Relaxed structures: Bi(0001) on MoC(10−10) (tungsten carbide structure)

The metal film is strained to fit the substrate, and the learned potential PET-MAD placed it. DFT then relaxed the substrate's upper half and the film's two nearest planes, with the rest of the film rigid.

The substrate's slab alone (52 C and 52 Mo atoms), relaxed in r2SCAN+rVV10:
104
Lattice="-2.906 -8.4446 0 11.6238 -2.8149 0 0 0 31.2528" pbc="T T F"
C -2.902 -8.444 5.5
C 0.004 -8.444 5.5
C 2.91 -8.444 5.5
C 5.816 -8.444 5.5
C 8.722 -8.444 5.5
C 0.004 -5.629 5.5
C 2.91 -5.629 5.5
C 5.816 -5.629 5.5
C 8.722 -5.629 5.5
C 0.004 -2.814 5.5
C 2.91 -2.814 5.5
C 5.816 -2.814 5.5
C 8.722 -2.814 5.5
Mo 4.364 -9.851 5.885
Mo 7.27 -9.851 5.885
Mo -1.448 -7.036 5.885
Mo 1.458 -7.036 5.885
Mo 4.364 -7.036 5.885
Mo 7.27 -7.036 5.885
Mo -1.448 -4.221 5.885
Mo 1.458 -4.221 5.885
Mo 4.364 -4.221 5.885
Mo 7.27 -4.221 5.885
Mo 10.175 -4.221 5.885
Mo 1.458 -1.406 5.885
Mo 4.364 -1.406 5.885
Mo 0 -8.445 8.004
Mo 2.906 -8.445 8.004
Mo 5.812 -8.445 8.004
Mo 8.718 -8.445 8.004
Mo 0 -5.63 8.004
Mo 2.906 -5.63 8.004
Mo 5.812 -5.63 8.004
Mo 8.718 -5.63 8.004
Mo 0 -2.815 8.004
Mo 2.906 -2.815 8.004
Mo 5.812 -2.815 8.004
Mo 8.718 -2.815 8.004
Mo 0 0 8.004
C 4.359 -9.852 8.832
C 7.265 -9.852 8.832
C -1.453 -7.037 8.832
C 1.453 -7.037 8.832
C 4.359 -7.037 8.832
C 7.265 -7.037 8.832
C -1.453 -4.222 8.832
C 1.453 -4.222 8.832
C 4.359 -4.222 8.832
C 7.265 -4.222 8.832
C 10.171 -4.222 8.832
C 1.453 -1.407 8.832
C 4.359 -1.408 8.832
Mo -1.453 -8.445 10.523
Mo 1.453 -8.445 10.523
Mo 4.359 -8.445 10.523
Mo 7.265 -8.445 10.523
Mo -1.453 -5.63 10.523
Mo 1.453 -5.63 10.523
Mo 4.359 -5.63 10.523
Mo 7.265 -5.63 10.523
Mo 10.171 -5.63 10.523
Mo 1.453 -2.816 10.523
Mo 4.359 -2.816 10.523
Mo 7.265 -2.816 10.523
Mo 10.171 -2.816 10.523
C 5.812 -9.853 11.348
C 8.718 -9.853 11.348
C 0 -7.038 11.348
C 2.906 -7.038 11.348
C 5.812 -7.038 11.348
C 8.718 -7.038 11.348
C 0 -4.223 11.348
C 2.906 -4.223 11.348
C 5.812 -4.223 11.348
C 8.718 -4.223 11.348
C 0 -1.408 11.348
C 2.906 -1.408 11.348
C 5.812 -1.408 11.348
Mo 0 -8.446 13.061
Mo 2.906 -8.446 13.061
Mo 5.812 -8.446 13.061
Mo 8.718 -8.446 13.061
Mo 0 -5.631 13.061
Mo 2.906 -5.631 13.061
Mo 5.812 -5.631 13.061
Mo 8.718 -5.631 13.061
Mo 0 -2.816 13.061
Mo 2.906 -2.816 13.061
Mo 5.812 -2.816 13.061
Mo 8.718 -2.816 13.061
Mo 0 -0.001 13.061
C 4.359 -9.853 13.656
C 7.265 -9.853 13.656
C -1.453 -7.038 13.656
C 1.453 -7.038 13.656
C 4.359 -7.038 13.656
C 7.265 -7.038 13.656
C -1.453 -4.224 13.656
C 1.453 -4.224 13.656
C 4.359 -4.224 13.656
C 7.265 -4.224 13.656
C 10.171 -4.224 13.656
C 1.453 -1.409 13.656
C 4.359 -1.409 13.656

The strained film alone (36 Bi atoms), relaxed in r2SCAN+rVV10:
36
Lattice="-2.906 -8.4446 0 11.6238 -2.8149 0 0 0 31.2528" pbc="T T F"
Bi 8.151 -10.899 15.741
Bi 0.886 -7.615 15.741
Bi 5.245 -7.146 15.741
Bi 9.604 -6.677 15.741
Bi 2.339 -3.393 15.741
Bi 6.698 -2.924 15.741
Bi 3.255 -8.765 17.348
Bi 7.614 -8.296 17.348
Bi 0.349 -5.012 17.348
Bi 4.708 -4.543 17.348
Bi 9.067 -4.074 17.348
Bi 1.802 -0.79 17.348
Bi 5.577 -10.03 19.839
Bi -1.687 -6.746 19.839
Bi 2.671 -6.277 19.839
Bi 7.03 -5.808 19.839
Bi -0.234 -2.524 19.839
Bi 4.124 -2.054 19.839
Bi 0.734 -7.841 21.452
Bi 5.093 -7.371 21.452
Bi 9.452 -6.902 21.452
Bi 2.187 -3.618 21.452
Bi 6.546 -3.149 21.452
Bi 10.905 -2.68 21.452
Bi 3.156 -8.935 23.85
Bi 7.515 -8.466 23.85
Bi 0.25 -5.182 23.85
Bi 4.609 -4.713 23.85
Bi 8.968 -4.244 23.85
Bi 1.703 -0.96 23.85
Bi 5.577 -10.03 25.463
Bi -1.687 -6.746 25.463
Bi 2.671 -6.277 25.463
Bi 7.03 -5.808 25.463
Bi -0.234 -2.524 25.463
Bi 4.124 -2.054 25.463
